Relaxed crystal structures

LiMgSb (Pnma), relaxed in r2SCAN+rVV10:
{"group": "Pnma", "cell": {"a": 7.407, "b": 4.516, "c": 8.423}, "sites": [["Mg", "4c", 0.143, 0.25, 0.0713], ["Li", "4c", 0.0163, 0.25, 0.656], ["Sb", "4c", 0.2556, 0.25, 0.3906]]}

LiBeSb (Pnma), relaxed in r2SCAN+rVV10:
{"group": "Pnma", "cell": {"a": 7.03, "b": 4.114, "c": 7.266}, "sites": [["Be", "4c", 0.1456, 0.25, 0.079], ["Li", "4c", 0.0094, 0.25, 0.6896], ["Sb", "4c", 0.2767, 0.25, 0.4007]]}
